Relaxed point defects in Cd2CO4 (Pnma)

Each is one defect in a periodic cell, named by the atoms that it adds and removes. Nearby atoms may have rearranged, and its site needn't be the most stable one. Unless it was free, the lattice is the bulk crystal's, which may come from another functional.

Cd in place of one O atom (C12Cd25O47, charge +3, atomic moments summing to 0.6 μB), loosely relaxed in r2SCAN:
84
Lattice="0 0 9.5662 10.222 0 0 0 11.1125 0" pbc="T T T"
O 2.18 0.948 0.065
Cd 3.99 2.87 0.734
Cd 4.194 6.485 0.706
Cd 3.99 10.099 0.734
O 4.891 0.926 1.114
C 8.533 2.64 1.115
C 8.501 6.489 1.097
O 9.788 6.485 1.077
C 8.537 10.328 1.107
O 9.827 2.685 1.236
O 5.242 4.628 1.209
O 5.242 8.343 1.208
O 9.831 10.29 1.221
Cd 1.075 4.731 1.648
Cd 1.07 8.245 1.647
Cd 0.995 0.93 1.947
O 7.79 2.581 2.177
O 7.817 6.477 2.187
O 7.795 10.373 2.17
O 2.516 2.655 2.597
O 2.768 6.495 2.581
O 2.509 10.314 2.593
Cd 5.981 0.914 2.809
Cd 6.08 4.648 3.091
Cd 6.08 8.3 3.089
O 0.233 4.741 3.528
O 0.222 8.229 3.524
O 4.537 10.086 3.547
C 3.291 2.764 3.638
O 4.548 2.854 3.551
C 3.282 10.19 3.635
C 3.413 6.489 3.688
Cd 9.235 3.045 3.813
O 4.703 6.476 3.76
Cd 9.213 9.917 3.824
Cd 9.162 6.48 4.032
O 6.98 0.849 4.652
O 7.611 4.559 4.689
O 7.608 8.375 4.688
O 2.721 2.775 4.834
O 2.772 6.496 4.838
O 2.711 10.178 4.831
Cd 1.466 0.924 5.431
Cd 1.168 4.705 5.489
Cd 1.159 8.265 5.485
Cd 8.945 0.937 5.715
O 5.051 0.914 5.787
C 6.309 0.9 5.781
O 10.177 10.272 5.85
O 10.189 2.7 5.852
C 7 4.524 5.863
O 5.722 4.553 5.853
O 5.72 8.404 5.852
C 6.999 8.42 5.863
O 10.173 6.482 5.995
Cd 4.341 6.478 6.397
Cd 4.085 2.893 6.59
Cd 4.077 10.05 6.589
O 7.057 0.935 6.842
O 7.703 4.484 6.944
O 7.703 8.457 6.942
O 2.474 4.585 7.325
O 2.471 8.358 7.322
O 2.461 0.925 7.424
Cd 9.243 6.489 7.831
Cd 9.453 2.958 7.903
Cd 9.458 10.02 7.901
O 0.372 0.935 8.297
O 5.181 6.482 8.272
O 5.087 2.83 8.384
C 1.837 4.649 8.438
C 1.835 8.312 8.437
O 5.084 10.136 8.38
C 1.669 0.936 8.452
O 0.544 4.659 8.495
O 0.542 8.313 8.496
Cd 6.254 4.624 8.801
Cd 6.255 8.344 8.801
Cd 6.078 0.927 8.86
O 7.985 2.673 9.511
O 7.871 6.504 9.509
O 7.984 10.303 9.503
O 2.489 4.711 9.564
O 2.488 8.257 9.562

Cd in place of one O atom (C12Cd25O47, charge -1, atomic moments summing to 0.6 μB), loosely relaxed in r2SCAN:
84
Lattice="0 0 9.5662 10.222 0 0 0 11.1125 0" pbc="T T T"
O 2.293 8.266 0.059
O 2.149 1.24 0.353
O 9.751 3.16 0.696
C 8.486 3.444 0.728
Cd 3.925 6.511 0.679
Cd 4.018 2.741 0.788
O 9.624 9.968 0.99
Cd 4.191 10.238 0.958
O 9.739 6.493 1.081
C 8.458 6.602 1.081
C 8.334 9.947 1.07
O 5 4.671 1.181
O 5.112 8.275 1.216
O 5.293 0.984 1.315
Cd 10.069 1.086 1.494
O 7.953 4.058 1.678
Cd 0.99 4.664 1.769
Cd 0.961 8.305 1.781
O 7.778 6.739 2.165
O 7.722 9.955 2.197
O 2.558 6.455 2.57
O 2.79 3.088 2.676
O 2.746 9.761 2.674
Cd 6.709 1.294 2.857
Cd 6.053 4.741 2.958
Cd 6.106 8.286 3.045
Cd 1.846 0.86 3.261
O 10.197 4.486 3.576
O 10.193 8.323 3.589
O 4.778 2.861 3.727
C 3.531 3.112 3.746
C 3.254 6.453 3.664
O 4.536 6.505 3.67
C 3.514 9.718 3.737
O 4.727 10.072 3.685
Cd 8.936 2.701 3.795
Cd 9.145 6.389 3.98
Cd 9.024 10.053 4.175
O 7.412 4.824 4.68
O 2.626 6.395 4.803
O 7.477 8.139 4.777
O 7.231 0.071 4.908
O 2.934 3.335 4.881
O 2.965 9.374 4.863
Cd 0.979 4.513 5.525
Cd 1.031 8.235 5.549
Cd 1.156 0.868 5.843
O 10.032 2.585 5.751
O 5.563 4.683 5.914
C 6.839 4.737 5.852
C 6.881 8.25 5.932
C 6.783 0.535 6.014
O 10.141 6.414 5.963
O 5.605 8.29 5.977
O 10.215 10.164 6.011
O 5.54 0.857 6.115
Cd 4.195 2.8 6.537
Cd 4.042 6.446 6.463
Cd 4.106 10.087 6.556
O 7.576 4.688 6.915
O 7.599 8.316 7.01
O 7.573 0.686 7.054
O 2.497 4.643 7.32
O 2.443 8.249 7.396
Cd 9.108 2.732 7.592
O 2.386 1.1 7.695
Cd 9.193 6.448 7.798
Cd 9.197 10.101 7.853
O 0.434 4.584 8.173
C 1.702 4.683 8.341
O 5.009 6.486 8.294
O 5.02 2.782 8.408
O 0.429 8.288 8.392
C 1.712 8.268 8.458
O 4.913 10.207 8.457
O 0.343 0.908 8.639
C 1.64 1.083 8.744
Cd 6.105 0.924 8.807
Cd 6.096 4.67 8.803
Cd 6.07 8.325 8.794
O 7.771 3.016 9.273
O 2.213 4.828 9.531
O 7.83 6.585 9.497
O 7.682 10.01 9.51

C in place of one O atom (C13Cd24O47, charge +2), loosely relaxed in r2SCAN:
84
Lattice="0 0 9.5662 10.222 0 0 0 11.1125 0" pbc="T T T"
O 2.329 4.672 0.148
O 7.934 6.466 0.077
O 2.161 8.527 0.076
O 7.567 2.797 0.235
Cd 3.995 10.059 0.724
Cd 4.093 2.857 0.751
Cd 4.036 6.439 0.802
O 9.679 10.164 1.023
C 8.383 10.174 1.084
O 4.938 0.874 1.217
O 9.549 2.916 1.237
C 8.537 6.493 1.232
O 5.166 8.267 1.224
Cd 0.678 1.014 1.342
C 8.259 2.815 1.332
O 5.235 4.665 1.275
O 9.827 6.525 1.272
Cd 1.024 4.64 1.903
Cd 0.933 8.42 1.899
O 7.745 10.152 2.2
O 7.83 6.487 2.32
O 7.664 2.718 2.47
O 2.679 2.86 2.553
O 2.649 10.022 2.585
O 2.625 6.533 2.669
Cd 6.011 0.889 3.006
Cd 6.16 8.274 3.033
Cd 6.175 4.634 3.131
O 0.093 0.894 3.358
O 4.707 2.837 3.565
C 3.433 2.899 3.6
C 3.381 10.006 3.638
O 4.649 10.042 3.645
C 3.359 6.485 3.732
O 4.637 6.45 3.714
O 0.101 4.542 3.766
O 0.039 8.459 3.818
Cd 9.217 6.453 4.132
Cd 9.134 10.276 4.054
Cd 9.236 2.681 4.166
O 7.496 0.722 4.684
Cd 1.633 0.886 4.839
O 2.854 2.957 4.781
O 7.643 4.456 4.83
O 7.533 8.449 4.756
O 2.757 9.997 4.82
O 2.762 6.471 4.91
Cd 1.212 8.165 5.591
O 5.514 0.893 5.681
Cd 1.133 4.566 5.689
C 6.787 0.732 5.802
O 5.655 8.283 5.948
C 6.926 8.379 5.911
C 7.03 4.493 5.985
O 5.751 4.621 5.975
O 0.408 2.362 6.062
O 10.188 6.417 6.084
O 0.049 0.162 6.527
Cd 4.261 2.801 6.47
Cd 4.252 6.41 6.5
Cd 4.158 10.144 6.514
O 7.374 0.59 6.925
O 2.664 1.028 7.007
O 7.649 8.397 6.997
C 0.295 1.433 7.112
O 7.714 4.407 7.083
O 2.403 8.539 7.419
O 2.497 4.604 7.48
C 1.677 1.212 7.801
Cd 9.03 10.076 7.76
Cd 9.318 6.394 7.957
Cd 9.117 2.59 8.256
O 0.347 8.433 8.317
O 5.101 2.782 8.358
O 5.057 6.458 8.385
O 5.024 10.124 8.364
O 0.472 4.524 8.465
C 1.754 4.601 8.537
C 1.63 8.507 8.457
Cd 6.05 0.877 8.845
Cd 6.163 8.294 8.828
Cd 6.196 4.648 8.854
O 1.835 1.153 9.063
O 7.72 10.212 9.531

C in place of one O atom (C13Cd24O47, charge +4), loosely relaxed in r2SCAN:
84
Lattice="0 0 9.5662 10.222 0 0 0 11.1125 0" pbc="T T T"
O 7.708 2.74 0.039
O 2.147 4.308 0.075
O 7.939 6.547 0.061
O 2.335 8.455 0.113
O 7.65 10.326 0.105
Cd 4.016 2.884 0.728
Cd 4.061 10.128 0.697
Cd 4.014 6.546 0.854
O 9.661 2.636 1.129
O 9.646 10.163 1.073
O 4.924 0.949 1.211
C 8.367 2.707 1.157
C 8.518 6.508 1.231
C 8.349 10.298 1.201
O 5.121 4.708 1.259
O 9.804 6.439 1.309
O 5.209 8.341 1.261
Cd 0.809 0.847 1.584
Cd 0.908 4.501 1.842
Cd 1.004 8.313 1.878
O 7.71 2.753 2.266
O 7.791 6.539 2.307
O 7.771 10.383 2.337
O 2.625 2.783 2.601
O 2.646 10.111 2.578
O 2.567 6.471 2.66
Cd 6.037 0.953 2.984
Cd 6.164 4.683 3.038
Cd 6.172 8.346 3.087
O 0.132 0.88 3.611
C 3.406 2.886 3.618
O 4.668 2.894 3.588
C 3.384 10.062 3.629
O 4.65 10.105 3.645
C 3.336 6.486 3.7
O 4.603 6.531 3.657
O 0.049 4.464 3.766
O 0.081 8.438 3.775
Cd 9.12 2.677 4.043
Cd 9.215 6.463 4.083
Cd 9.167 10.243 4.148
O 7.545 1.079 4.687
Cd 1.814 0.948 4.842
O 2.82 2.933 4.831
O 7.571 4.572 4.763
O 7.61 8.622 4.792
O 2.771 10.018 4.827
O 2.757 6.45 4.898
Cd 1.222 4.712 5.546
Cd 1.246 8.196 5.572
O 5.579 0.975 5.726
C 6.853 1.125 5.812
O 5.637 4.716 5.852
C 6.909 4.659 5.879
O 5.719 8.263 5.887
C 6.985 8.438 5.92
O 10.186 6.461 6.043
Cd 4.328 10.133 6.422
Cd 4.243 2.877 6.511
Cd 4.256 6.514 6.472
O 0.157 2.002 6.574
O 10.132 10.889 6.705
O 7.463 1.313 6.926
O 7.572 4.692 7.009
O 7.653 8.411 7.036
C 0.445 0.868 7.078
O 2.708 0.851 7.076
O 2.297 4.288 7.413
O 2.418 8.549 7.434
Cd 8.83 3.006 7.778
C 1.74 0.811 7.906
Cd 9.304 6.379 7.921
Cd 9.102 9.695 8.196
O 5.138 10.173 8.31
O 5.09 2.852 8.368
O 0.279 4.431 8.411
O 4.937 6.502 8.401
C 1.575 4.336 8.476
O 0.462 8.221 8.501
C 1.748 8.413 8.521
Cd 6.071 0.959 8.84
Cd 6.131 8.285 8.845
Cd 6.115 4.72 8.882
O 1.836 0.727 9.152

C in place of one O atom (C13Cd24O47, charge -2), relaxed in r2SCAN:
84
Lattice="0 0 9.5662 10.222 0 0 0 11.1125 0" pbc="T T T"
O 2.313 4.842 0.042
O 2.309 8.109 0.04
C 2.452 0.924 0.124
Cd 3.951 2.582 0.637
Cd 3.955 10.376 0.635
Cd 4.058 6.479 0.773
O 9.753 2.847 1.108
C 8.477 2.886 1.106
C 8.42 6.466 1.104
C 8.481 10.048 1.103
O 9.757 10.099 1.103
O 5.028 4.515 1.169
O 9.693 6.47 1.153
O 5.026 8.446 1.168
O 5.4 0.919 1.294
Cd 1.11 0.926 1.754
Cd 1.027 4.639 1.775
Cd 1.031 8.319 1.781
O 7.777 2.913 2.19
O 7.674 6.465 2.164
O 7.783 10.016 2.188
O 2.612 6.488 2.599
O 2.743 3.119 2.686
O 2.748 9.84 2.687
Cd 6.044 4.569 2.971
Cd 6.04 8.397 2.97
Cd 6.03 0.933 3.225
O 0.142 0.922 3.58
O 0.004 4.66 3.569
O 4.63 6.481 3.592
O 0.001 8.311 3.569
C 3.349 6.482 3.66
O 4.665 2.783 3.82
C 3.386 2.964 3.771
C 3.388 9.996 3.773
O 4.665 10.184 3.827
Cd 9.19 2.769 3.991
Cd 9.079 6.484 4.024
Cd 9.188 10.201 3.991
O 7.404 4.694 4.691
O 7.4 8.274 4.691
O 7.608 0.953 4.756
O 2.766 6.477 4.831
O 2.739 2.976 4.916
O 2.739 9.974 4.918
Cd 1.049 4.644 5.521
Cd 1.045 8.327 5.521
Cd 0.992 0.931 5.646
O 5.701 0.938 5.888
C 6.981 0.949 5.918
O 5.53 4.685 5.905
C 6.81 4.71 5.865
O 5.529 8.288 5.908
C 6.809 8.264 5.866
O 10.115 2.82 5.978
O 10.156 6.485 5.961
O 10.109 10.156 5.977
Cd 4.107 2.72 6.579
Cd 4.099 6.484 6.572
Cd 4.11 10.253 6.576
O 7.539 4.742 6.929
O 7.539 8.239 6.929
O 7.67 0.955 7.003
O 2.565 0.935 7.269
O 2.446 4.739 7.38
O 2.445 8.229 7.38
Cd 9.146 6.48 7.763
Cd 9.363 2.762 7.91
Cd 9.367 10.204 7.914
O 0.532 0.928 8.226
O 5.197 2.746 8.307
O 5.201 10.229 8.304
C 1.858 0.929 8.442
O 0.44 4.679 8.409
O 5.091 6.485 8.388
O 0.438 8.281 8.406
C 1.723 4.754 8.454
C 1.721 8.205 8.452
Cd 6.157 4.615 8.828
Cd 6.157 8.352 8.827
Cd 6.292 0.932 8.875
O 7.861 2.879 9.511
O 7.823 6.465 9.499
O 7.864 10.048 9.509

C in place of one O atom (C13Cd24O47, charge +3, atomic moments summing to 0.7 μB), loosely relaxed in r2SCAN:
84
Lattice="0 0 9.5662 10.222 0 0 0 11.1125 0" pbc="T T T"
O 7.709 10.226 0.014
O 7.652 2.657 0.089
O 2.304 4.65 0.126
O 7.924 6.44 0.066
O 2.168 8.571 0.072
Cd 4.044 2.829 0.722
Cd 4.021 10.085 0.727
Cd 4.027 6.424 0.817
O 9.633 2.803 1.083
C 8.381 10.225 1.128
O 9.677 10.236 1.069
O 4.932 0.891 1.221
C 8.341 2.696 1.194
C 8.517 6.466 1.229
O 5.141 8.259 1.228
O 5.201 4.626 1.254
O 9.805 6.52 1.284
Cd 0.795 0.98 1.492
Cd 0.98 4.623 1.883
Cd 0.931 8.415 1.876
O 7.744 10.214 2.246
O 7.744 2.634 2.327
O 7.805 6.434 2.315
O 2.649 2.819 2.56
O 2.647 10.074 2.593
O 2.607 6.488 2.664
Cd 6.029 0.888 2.998
Cd 6.141 8.282 3.045
Cd 6.175 4.598 3.088
O 0.109 0.899 3.484
O 4.658 2.832 3.609
C 3.387 2.868 3.614
C 3.385 10.036 3.644
O 4.653 10.067 3.643
O 4.628 6.435 3.691
C 3.355 6.458 3.718
O 0.068 4.492 3.764
O 0.052 8.443 3.795
Cd 9.177 2.664 4.139
Cd 9.222 6.451 4.092
Cd 9.125 10.255 4.056
O 7.548 0.821 4.696
O 2.782 2.907 4.801
O 7.598 4.36 4.793
O 7.544 8.499 4.761
O 2.77 10.01 4.834
Cd 1.662 0.883 4.91
O 2.762 6.444 4.907
Cd 1.166 4.633 5.618
Cd 1.206 8.184 5.581
O 5.578 0.903 5.73
C 6.858 0.826 5.828
C 6.986 4.499 5.937
O 5.719 4.663 5.935
O 5.657 8.26 5.923
C 6.925 8.384 5.905
O 10.176 6.438 6.052
O 0.221 2.306 6.351
Cd 4.288 2.808 6.438
Cd 4.25 6.429 6.494
Cd 4.21 10.119 6.495
O 0.132 0.029 6.571
O 7.478 0.755 6.948
O 7.675 4.489 7.044
O 7.628 8.395 7.006
O 2.688 1.012 7.061
C 0.363 1.212 7.179
O 2.377 8.587 7.408
O 2.44 4.546 7.454
Cd 8.969 10.059 7.815
C 1.732 1.143 7.898
Cd 9.309 6.502 7.94
Cd 9.111 2.973 8.051
O 5.086 2.793 8.343
O 0.338 8.461 8.341
O 5.016 6.468 8.397
O 5.079 10.127 8.359
O 0.432 4.607 8.471
C 1.726 4.598 8.524
C 1.625 8.546 8.458
Cd 6.065 0.897 8.839
Cd 6.159 4.654 8.847
Cd 6.156 8.271 8.843
O 1.901 1.17 9.152

C in place of one O atom (C13Cd24O47, charge -1, atomic moments summing to 0.7 μB), loosely relaxed in r2SCAN:
84
Lattice="0 0 9.5662 10.222 0 0 0 11.1125 0" pbc="T T T"
C 2.451 0.925 0.075
O 2.332 4.777 0.054
O 2.33 8.183 0.053
Cd 3.942 2.688 0.675
Cd 3.94 10.272 0.669
Cd 4.057 6.48 0.776
C 8.484 2.799 1.106
O 9.764 2.779 1.115
C 8.423 6.482 1.109
O 9.7 6.482 1.147
C 8.484 10.145 1.103
O 9.763 10.182 1.11
O 5.076 4.55 1.196
O 5.071 8.412 1.194
O 5.235 0.919 1.254
Cd 1.15 0.927 1.783
Cd 0.994 4.646 1.761
Cd 0.995 8.317 1.763
O 7.775 2.813 2.185
O 7.69 6.48 2.177
O 7.777 10.121 2.184
O 2.617 6.48 2.604
O 2.706 3.014 2.664
O 2.71 9.935 2.664
Cd 6.062 4.593 3.007
Cd 6.063 8.37 3
Cd 6.032 0.929 3.143
O 0.14 0.922 3.574
O 0.005 4.647 3.566
O 4.628 6.478 3.621
O 0.004 8.319 3.568
C 3.376 2.911 3.749
C 3.346 6.475 3.671
C 3.378 10.038 3.75
O 4.659 2.783 3.78
O 4.659 10.179 3.782
Cd 9.181 2.764 4.002
Cd 9.098 6.482 4.035
Cd 9.178 10.203 4.001
O 7.551 0.954 4.734
O 7.432 4.671 4.716
O 7.429 8.292 4.714
O 2.755 6.466 4.84
O 2.738 2.922 4.895
O 2.74 10.012 4.897
Cd 1.05 4.636 5.523
Cd 1.047 8.33 5.525
Cd 1.033 0.928 5.601
O 5.654 0.936 5.891
C 6.937 0.95 5.902
O 5.553 4.66 5.919
C 6.835 4.675 5.886
O 5.55 8.307 5.919
C 6.833 8.292 5.885
O 10.141 2.798 5.977
O 10.162 6.483 5.978
O 10.132 10.174 5.979
Cd 4.147 2.753 6.543
Cd 4.153 10.219 6.537
Cd 4.102 6.483 6.568
O 7.631 0.959 6.984
O 7.556 4.689 6.957
O 7.555 8.282 6.955
O 2.602 0.936 7.24
O 2.443 4.701 7.387
O 2.441 8.259 7.386
Cd 9.175 6.482 7.79
Cd 9.331 2.766 7.874
Cd 9.339 10.203 7.884
O 0.58 0.93 8.261
O 5.124 2.753 8.348
O 5.126 10.22 8.343
C 1.9 0.93 8.374
O 0.446 4.659 8.439
O 5.082 6.484 8.384
O 0.444 8.303 8.438
C 1.73 4.713 8.464
C 1.729 8.248 8.462
Cd 6.161 4.617 8.832
Cd 6.161 8.353 8.831
Cd 6.245 0.929 8.864
O 7.871 2.803 9.508
O 7.822 6.484 9.507
O 7.869 10.137 9.506
